Relaxed structures: Pbcn CaNb2O6(010) on R-3 MgTiO3(10-14)

1 cell of CaNb2O6(010) on 2 of MgTiO3(10-14), with [001] along [1-210]; the film is strained by −0.9% and −3.1% in the plane and +2.2% along its normal. The learned potential PET-MAD placed the film on the substrate, for up to three pairs of terminations. DFT then relaxed up to 6 Å on each side of the interface, with the rest of the substrate held and the rest of the film rigid, and the same atoms of each slab alone.

The interface (14 Ca, 28 Mg, 28 Nb, 168 O and 28 Ti atoms), relaxed in r2SCAN+rVV10:
266
Lattice="5.0446 0 0 0 14.8465 0 0 0 53.76" pbc="T T F"
O 1.511 0.132 7.288
O 1.511 7.556 7.288
O 4.233 1.174 7.938
O 4.233 8.598 7.938
O 0.624 4.9 7.963
O 0.624 12.323 7.963
Ti 0.158 6.671 8.265
Ti 0.158 14.094 8.265
Mg 0.089 2.909 8.407
Mg 0.089 10.332 8.407
Ti 2.603 0.723 8.586
Ti 2.603 8.147 8.586
Mg 2.415 4.56 8.85
O 3.389 6.304 8.902
Mg 2.415 11.983 8.85
O 3.389 13.728 8.902
O 1.931 2.525 8.961
O 1.931 9.949 8.961
O 1.003 7.198 9.787
O 1.003 14.621 9.787
O 4.057 3.638 9.93
O 4.057 11.061 9.93
O 3.237 0.958 10.663
O 1.683 4.57 10.733
O 3.237 8.381 10.663
O 1.683 11.993 10.733
Ti 2.542 2.631 10.972
Mg 2.542 6.423 10.979
Ti 2.542 10.054 10.972
Mg 2.542 13.847 10.979
Mg 0.012 0.454 11.423
Ti 0.001 4.191 11.426
Mg 0.012 7.877 11.423
Ti 0.001 11.615 11.426
O 0.852 2.289 11.69
O 0.852 9.712 11.69
O 4.348 5.884 11.75
O 4.348 13.307 11.75
O 3.515 3.225 12.462
O 3.515 10.649 12.462
O 1.538 7.025 12.644
O 1.538 14.448 12.644
O 4.203 0.549 13.391
O 0.697 4.377 13.379
O 4.203 7.972 13.391
O 0.697 11.8 13.379
Mg 0 2.377 13.694
Ti 0 6.082 13.703
Mg 0 9.8 13.694
Ti 0 13.505 13.703
Ti 2.522 0.181 14.124
Mg 2.522 3.886 14.133
Ti 2.522 7.605 14.124
Mg 2.522 11.309 14.133
O 1.826 1.886 14.448
O 3.364 5.715 14.435
O 1.826 9.309 14.448
O 3.364 13.138 14.435
O 0.984 6.661 15.183
O 0.984 14.084 15.183
O 4.061 3.03 15.352
O 4.061 10.453 15.352
O 3.219 0.382 16.087
O 1.681 3.977 16.1
O 3.219 7.805 16.087
O 1.681 11.4 16.1
Ti 2.522 2.087 16.411
Mg 2.522 5.805 16.402
Ti 2.522 9.51 16.411
Mg 2.522 13.228 16.402
Ti 0 3.61 16.832
Mg 0 7.314 16.841
Ti 0 11.033 16.832
Mg 0 14.738 16.841
O 0.842 1.719 17.143
O 0.842 9.143 17.143
O 4.348 5.314 17.156
O 4.348 12.737 17.156
O 3.506 2.666 17.891
O 3.506 10.089 17.891
O 1.538 6.458 18.06
O 1.538 13.881 18.06
O 0.697 3.81 18.795
O 4.203 7.405 18.808
O 0.697 11.233 18.795
O 4.203 14.828 18.808
Mg 0 1.81 19.11
Ti 0 5.515 19.119
Mg 0 9.233 19.11
Ti 0 12.938 19.119
Mg 2.522 3.319 19.549
Ti 2.522 7.038 19.54
Mg 2.522 10.742 19.549
Ti 2.522 14.461 19.54
O 1.826 1.319 19.864
O 3.364 5.147 19.851
O 1.826 8.742 19.864
O 3.364 12.571 19.851
O 0.973 6.108 20.593
O 0.996 13.489 20.586
O 4.028 2.446 20.759
O 4.09 9.894 20.827
O 1.656 3.427 21.524
O 3.203 7.257 21.505
O 3.227 14.647 21.491
O 1.7 10.809 21.557
Ti 2.522 1.489 21.803
Mg 2.575 12.622 21.828
Mg 2.436 5.291 21.885
Ti 2.545 8.955 21.885
Ti 5.038 3.057 22.194
Mg 5.009 6.767 22.242
Mg 0.023 14.095 22.235
Ti 0.023 10.442 22.316
O 0.797 1.13 22.428
O 4.29 4.74 22.464
O 0.866 8.575 22.613
O 4.4 12.138 22.645
O 3.419 2.04 23.319
O 3.553 9.516 23.375
O 1.368 5.961 23.509
O 1.644 13.296 23.467
Mg 0 1.191 24.249
O 0.506 3.174 24.192
O 4.269 14.254 24.195
O 3.965 6.811 24.255
Ti 4.722 4.918 24.417
O 0.818 10.672 24.368
Mg 0.061 8.521 24.553
Ti 0.181 12.403 24.611
Mg 2.299 2.704 24.942
Ti 2.568 13.98 24.949
O 3.099 4.491 24.994
Ti 2.296 6.429 25.107
O 1.688 0.708 25.151
Mg 2.744 10.135 25.167
O 1.825 8.196 25.509
O 3.636 12.061 25.532
O 0.544 5.579 25.887
O 1.198 13.068 25.994
O 4.341 9.153 26.306
O 2.281 2.364 26.919
O 3.501 14.216 26.9
O 2.527 5.99 27.08
O 2.224 10.81 27.077
Nb 0.607 9.926 27.43
Ca 1.024 0.332 27.512
O 4.601 3.793 27.453
Nb 3.183 12.575 27.688
Nb 0.906 5.216 27.777
Ca 3.227 7.798 28.036
O 4.677 11.288 28.265
Nb 3.294 2.824 28.363
O 1.163 8.702 28.593
O 1.659 13.238 28.581
O 4.956 6.376 28.683
O 4.579 1.5 28.899
O 1.779 3.981 29.043
O 4.141 13.342 29.41
O 2.035 1.496 29.607
O 2.39 6.363 29.927
O 3.882 8.938 29.851
O 2.19 11.21 30.051
O 4.062 3.71 30.17
Nb 0.645 12.487 30.191
Nb 0.597 2.443 30.456
Ca 0.532 7.565 30.636
Ca 3.212 0.03 30.884
Nb 2.87 5.057 31.058
Nb 3.257 10.05 31.103
O 4.852 11.212 31.396
O 1.247 13.7 31.352
O 1.364 3.812 31.584
O 4.926 1.342 31.655
O 4.365 6.003 31.789
O 1.851 8.962 31.831
O 1.835 6.037 32.59
O 4.382 8.952 32.587
O 2.337 1.375 32.758
O 3.879 13.617 32.763
O 3.773 3.878 32.984
O 2.444 11.111 32.982
Nb 0.359 5.058 33.305
Nb 0.814 9.932 33.304
Ca 0.587 0.071 33.498
Ca 3.11 7.495 33.827
Nb 2.879 2.509 34.019
Nb 3.335 12.479 34.02
O 1.248 3.684 34.34
O 4.962 11.298 34.343
O 4.858 6.192 34.565
O 1.355 8.794 34.563
O 4.357 1.528 34.737
O 1.856 13.458 34.737
O 1.834 1.53 35.517
O 4.377 13.457 35.52
O 2.335 6.191 35.695
O 3.878 8.799 35.692
O 3.77 3.687 35.913
O 2.438 11.297 35.915
Nb 0.355 2.508 36.234
Nb 0.812 12.48 36.235
Ca 0.584 7.495 36.432
Ca 3.105 0.071 36.756
Nb 2.88 5.056 36.955
Nb 3.336 9.933 36.955
O 1.246 3.882 37.27
O 4.966 11.111 37.273
O 4.858 1.373 37.495
O 1.357 13.615 37.495
O 4.356 6.037 37.672
O 1.86 8.952 37.67
O 1.835 6.037 38.453
O 4.382 8.952 38.45
O 2.337 1.375 38.621
O 3.879 13.617 38.626
O 3.773 3.878 38.847
O 2.444 11.111 38.845
Nb 0.359 5.058 39.168
Nb 0.814 9.932 39.167
Ca 0.587 0.071 39.361
Ca 3.11 7.495 39.69
Nb 2.879 2.509 39.883
Nb 3.335 12.479 39.883
O 1.248 3.684 40.203
O 4.962 11.298 40.206
O 4.858 6.192 40.428
O 1.355 8.794 40.426
O 4.357 1.528 40.6
O 1.856 13.458 40.6
O 1.823 1.531 41.377
O 4.391 13.455 41.38
O 2.37 6.225 41.573
O 3.844 8.759 41.578
O 3.819 3.721 41.716
O 2.39 11.263 41.716
Nb 0.377 2.532 42.113
Nb 0.79 12.454 42.115
Ca 0.584 7.488 42.241
Ca 3.106 0.069 42.603
Nb 2.993 5.091 42.796
Nb 3.218 9.895 42.797
O 1.378 3.862 43.132
O 4.832 11.129 43.136
O 4.81 1.424 43.373
O 1.411 13.558 43.376
O 4.466 6.041 43.526
O 1.74 8.948 43.52
O 2.226 1.261 44.441
O 1.962 6.001 44.388
O 4.247 8.988 44.393
O 3.992 13.727 44.437
O 3.99 3.83 44.492
O 2.226 11.155 44.492
Nb 0.494 4.977 45.056
Nb 0.676 10.009 45.055
Ca 0.585 0.069 45.333
Nb 3.217 12.458 45.446
Nb 3 2.528 45.45
Ca 3.109 7.487 45.57
O 1.542 3.674 46.066
O 4.677 11.317 46.067
O 4.788 6.032 46.269
O 1.431 8.955 46.265
O 4.133 1.626 46.484
O 2.086 13.363 46.481

The strained slab of Pbcn CaNb2O6(010) alone (14 Ca, 28 Nb and 84 O atoms), relaxed in r2SCAN+rVV10:
126
Lattice="5.0446 0 0 0 14.8465 0 0 0 33.6" pbc="T T F"
O 1.594 5.951 6.923
O 4.612 9.026 6.922
O 2.269 1.533 7.121
O 3.94 13.443 7.121
O 4.058 3.91 7.345
O 2.15 11.066 7.345
Ca 0.582 0.064 7.782
Nb 0.479 5.045 7.972
Nb 0.685 9.93 7.97
Ca 3.105 7.488 8.055
Nb 3.026 2.585 8.333
Nb 3.184 12.39 8.333
O 1.475 3.722 8.899
O 4.735 11.253 8.899
O 4.505 1.559 8.988
O 4.729 6.301 8.98
O 1.479 8.675 8.978
O 1.706 13.418 8.989
O 1.97 1.523 9.877
O 4.24 13.453 9.877
O 2.255 6.106 10.009
O 3.954 8.871 10.007
O 3.915 3.701 10.257
O 2.294 11.276 10.256
Nb 0.479 2.462 10.587
Nb 0.686 12.514 10.586
Ca 0.582 7.489 10.806
Ca 3.105 0.065 11.163
Nb 2.896 5.016 11.276
Nb 3.314 9.96 11.275
O 1.311 3.83 11.678
O 4.899 11.148 11.678
O 4.888 1.334 11.81
O 1.322 13.641 11.811
O 4.339 6.026 12.01
O 1.871 8.951 12.009
O 1.832 6.031 12.796
O 4.379 8.946 12.793
O 2.333 1.369 12.964
O 3.875 13.611 12.969
O 3.769 3.872 13.19
O 2.44 11.105 13.188
Nb 0.356 5.052 13.511
Nb 0.81 9.926 13.511
Ca 0.584 0.065 13.704
Ca 3.107 7.489 14.033
Nb 2.875 2.503 14.226
Nb 3.331 12.473 14.226
O 1.244 3.678 14.546
O 4.958 11.292 14.549
O 4.855 6.186 14.771
O 1.351 8.788 14.769
O 4.353 1.522 14.943
O 1.853 13.452 14.944
O 1.831 1.524 15.723
O 4.374 13.451 15.726
O 2.332 6.184 15.901
O 3.874 8.793 15.898
O 3.767 3.681 16.119
O 2.434 11.291 16.121
Nb 0.351 2.502 16.44
Nb 0.809 12.474 16.441
Ca 0.58 7.489 16.638
Ca 3.101 0.065 16.962
Nb 2.877 5.05 17.161
Nb 3.333 9.927 17.161
O 1.243 3.876 17.476
O 4.962 11.105 17.479
O 4.855 1.367 17.701
O 1.354 13.609 17.701
O 4.352 6.032 17.878
O 1.856 8.946 17.876
O 1.832 6.031 18.659
O 4.379 8.946 18.656
O 2.333 1.369 18.827
O 3.875 13.611 18.832
O 3.769 3.872 19.053
O 2.44 11.105 19.051
Nb 0.356 5.052 19.374
Nb 0.81 9.926 19.374
Ca 0.584 0.065 19.567
Ca 3.107 7.489 19.896
Nb 2.875 2.503 20.089
Nb 3.331 12.473 20.089
O 1.244 3.678 20.409
O 4.958 11.292 20.412
O 4.855 6.186 20.635
O 1.351 8.788 20.633
O 4.353 1.522 20.806
O 1.853 13.452 20.807
O 1.819 1.525 21.583
O 4.387 13.449 21.586
O 2.366 6.219 21.779
O 3.84 8.753 21.784
O 3.816 3.715 21.922
O 2.387 11.257 21.922
Nb 0.373 2.526 22.319
Nb 0.787 12.448 22.322
Ca 0.581 7.482 22.448
Ca 3.102 0.063 22.809
Nb 2.989 5.085 23.002
Nb 3.214 9.889 23.004
O 1.374 3.856 23.338
O 4.829 11.123 23.342
O 4.806 1.418 23.579
O 1.407 13.552 23.582
O 4.463 6.035 23.732
O 1.736 8.943 23.726
O 2.223 1.255 24.647
O 1.959 5.995 24.594
O 4.244 8.982 24.599
O 3.989 13.721 24.644
O 3.987 3.824 24.699
O 2.222 11.149 24.698
Nb 0.49 4.971 25.262
Nb 0.673 10.003 25.262
Ca 0.582 0.063 25.539
Nb 2.996 2.522 25.657
Nb 3.213 12.452 25.652
Ca 3.105 7.481 25.776
O 1.538 3.668 26.273
O 4.674 11.311 26.273
O 4.785 6.025 26.475
O 1.428 8.949 26.471
O 4.13 1.62 26.691
O 2.083 13.357 26.687
